Relaxed structures: Al0.1875Ga0.8125N/AlN on AlN(0001)

Each layer is strained to the substrate's lattice, and an alloy is one quasirandom cell.

A superlattice of the two layers (Al28Ga20N48), relaxed in r2SCAN:
96
Lattice="6.204 0 0 -3.102 5.3728 0 0 0 30.5065" pbc="T T T"
N 0 1.792 0.618
N 3.102 1.831 0.637
N -1.585 4.458 0.638
N 1.585 4.458 0.638
Ga 1.552 0.895 1.293
Ga 4.652 0.895 1.293
Ga 0 3.584 1.295
Al 3.102 3.583 1.283
N 1.551 0.896 3.241
N 4.653 0.896 3.241
N 0 3.583 3.245
N 3.102 3.584 3.182
Ga 0 1.79 3.906
Ga 3.102 1.799 3.892
Ga -1.559 4.475 3.898
Ga 1.559 4.475 3.898
N 3.102 1.792 5.842
N 0 1.789 5.854
N -1.553 4.48 5.852
N 1.553 4.48 5.852
Ga 1.554 0.899 6.524
Ga 4.65 0.899 6.524
Ga 0 3.582 6.514
Ga 3.102 3.58 6.517
N 1.554 0.933 8.488
N 4.65 0.933 8.487
N 0 3.545 8.466
N 3.102 3.541 8.461
Al 0 1.788 9.088
Al 3.102 1.791 9.102
Ga -1.553 4.476 9.109
Ga 1.553 4.476 9.109
N 0 1.791 10.975
N 3.102 1.831 10.998
N -1.585 4.458 11.059
N 1.585 4.458 11.059
Ga 1.552 0.903 11.671
Ga 4.652 0.903 11.671
Ga 0 3.574 11.683
Al 3.102 3.574 11.674
N 1.551 0.898 13.621
N 4.653 0.898 13.621
N 0 3.578 13.629
N 3.102 3.576 13.568
Ga 0 1.789 14.296
Ga 3.102 1.797 14.285
Ga -1.559 4.473 14.277
Ga 1.559 4.473 14.277
N 3.102 1.793 16.244
N -1.554 4.476 16.239
N 1.554 4.476 16.239
N 0 1.789 16.251
Al 1.552 0.894 16.83
Al 4.652 0.894 16.83
Al 0 3.583 16.827
Al 3.102 3.582 16.833
N 1.552 0.894 18.717
N 4.652 0.894 18.717
N 0 3.583 18.715
N 3.102 3.582 18.719
Al 0 1.791 19.313
Al 3.102 1.79 19.315
Al -1.55 4.477 19.315
Al 1.55 4.477 19.315
N 0 1.791 21.2
N 3.102 1.791 21.201
N -1.551 4.477 21.201
N 1.551 4.477 21.201
Al 1.551 0.896 21.799
Al 4.653 0.896 21.799
Al 0 3.581 21.799
Al 3.102 3.582 21.798
N 1.551 0.896 23.685
N 4.653 0.896 23.685
N 0 3.581 23.685
N 3.102 3.582 23.685
Al 0 1.791 24.285
Al 3.102 1.791 24.283
Al -1.551 4.477 24.282
Al 1.551 4.477 24.282
N 0 1.791 26.173
N 3.102 1.791 26.169
N -1.551 4.478 26.169
N 1.551 4.478 26.169
Al 1.552 0.895 26.77
Al 4.652 0.895 26.77
Al 0 3.584 26.769
Al 3.102 3.582 26.765
N 3.102 3.582 28.649
N 1.553 0.894 28.657
N 4.651 0.894 28.657
N 0 3.585 28.657
Al 0 1.791 29.245
Al 3.102 1.795 29.255
Al -1.554 4.476 29.255
Al 1.554 4.476 29.255
